Relaxed surfaces of FeNi2 (Immm)

Miller indices refer to the conventional cell with roughly a = 2.5 Å, b = 3.5 Å, c = 7.6 Å. A slab's termination, or an adsorbate's site, needn't be the most stable one. Unless it was free, the lattice is the bulk crystal's, which may come from another functional.

A (013) slab (5 Fe and 10 Ni atoms, net moment 20.4 μB), relaxed in RPBE:
15
Lattice="2.5443 0 0 1.2722 6.5476 0 0 0 22.4375" pbc="T T F"
Ni 1.272 0.646 7.073
Fe 2.544 2.843 7.148
Ni 1.272 5.037 7.077
Ni 2.544 1.348 9.126
Fe 2.544 5.713 9.132
Ni 1.272 3.539 9.161
Fe 1.272 2.04 11.219
Ni 2.544 4.227 11.231
Ni 1.272 6.4 11.207
Ni 1.272 0.541 13.276
Ni 2.544 2.732 13.312
Fe 1.272 4.914 13.306
Fe 2.544 1.237 15.29
Ni 1.272 3.434 15.365
Ni 2.544 5.59 15.36

A (013) slab with O added as an adsorbate (15 Fe, 30 Ni and 1 O atoms, net moment 61.8 μB), relaxed in RPBE with the first 27 atoms held:
46
Lattice="3.8165 6.5476 0 -3.8165 6.5476 0 0 0 22.4375" pbc="T T F"
Ni -1.272 5.037 5.827
Ni 1.272 5.037 5.827
Ni -2.544 7.193 5.823
Ni 0 7.193 5.823
Ni 2.544 7.193 5.823
Ni 0 11.585 5.827
Fe 0 2.843 5.898
Fe -1.272 9.39 5.898
Fe 1.272 9.39 5.898
Ni 0 1.348 7.876
Ni -1.272 3.539 7.911
Ni 1.272 3.539 7.911
Fe -2.544 5.713 7.882
Fe 0 5.713 7.882
Fe 2.544 5.713 7.882
Ni -1.272 7.895 7.876
Ni 1.272 7.895 7.876
Ni 0 10.086 7.911
Ni 0 4.227 9.981
Ni -1.272 6.4 9.957
Ni 1.272 6.4 9.957
Fe -2.544 8.587 9.969
Fe 0 8.587 9.969
Fe 2.544 8.587 9.969
Ni -1.272 10.775 9.981
Ni 1.272 10.775 9.981
Ni 0 12.948 9.957
Fe -1.269 4.912 12.038
Ni -2.544 7.096 12.034
Ni -0.002 7.089 12.03
Ni 2.546 7.089 12.03
Ni 1.272 9.267 12.043
Fe -0.003 11.46 12.038
Ni 0.005 2.728 12.067
Fe 1.272 4.906 12.061
Ni -1.278 9.275 12.067
Fe 1.272 7.775 14.023
Fe -0.019 1.225 14.102
Ni -1.304 3.448 14.074
Ni -2.544 5.56 14.059
Ni 0.004 5.6 14.088
Ni 2.54 5.6 14.088
Fe -1.253 7.773 14.102
Ni 0.031 9.996 14.074
Ni 1.272 3.493 14.206
O -2.544 8.446 15.27

A (013) slab with O added as an adsorbate (15 Fe, 30 Ni and 1 O atoms, net moment 62.1 μB), relaxed in RPBE with the first 27 atoms held:
46
Lattice="3.8165 6.5476 0 -3.8165 6.5476 0 0 0 22.4375" pbc="T T F"
Ni -1.272 5.037 5.827
Ni 1.272 5.037 5.827
Ni -2.544 7.193 5.823
Ni 0 7.193 5.823
Ni 2.544 7.193 5.823
Ni 0 11.585 5.827
Fe 0 2.843 5.898
Fe -1.272 9.39 5.898
Fe 1.272 9.39 5.898
Ni 0 1.348 7.876
Ni -1.272 3.539 7.911
Ni 1.272 3.539 7.911
Fe -2.544 5.713 7.882
Fe 0 5.713 7.882
Fe 2.544 5.713 7.882
Ni -1.272 7.895 7.876
Ni 1.272 7.895 7.876
Ni 0 10.086 7.911
Ni 0 4.227 9.981
Ni -1.272 6.4 9.957
Ni 1.272 6.4 9.957
Fe -2.544 8.587 9.969
Fe 0 8.587 9.969
Fe 2.544 8.587 9.969
Ni -1.272 10.775 9.981
Ni 1.272 10.775 9.981
Ni 0 12.948 9.957
Ni 0 2.727 12.045
Ni -2.538 7.094 12.031
Ni 0 7.087 12.034
Ni 2.538 7.094 12.031
Fe 0 11.464 12.037
Fe -1.263 4.915 12.063
Fe 1.263 4.915 12.063
Ni -1.274 9.271 12.056
Ni 1.274 9.271 12.056
Fe 0 1.249 14.025
Ni -1.261 3.435 14.083
Ni 1.261 3.435 14.084
Ni -2.573 5.587 14.08
Ni 2.573 5.587 14.08
Fe -1.29 7.802 14.111
Fe 1.29 7.802 14.111
Ni 0 10.021 14.066
Ni 0 5.538 14.215
O 0 7.133 15.287
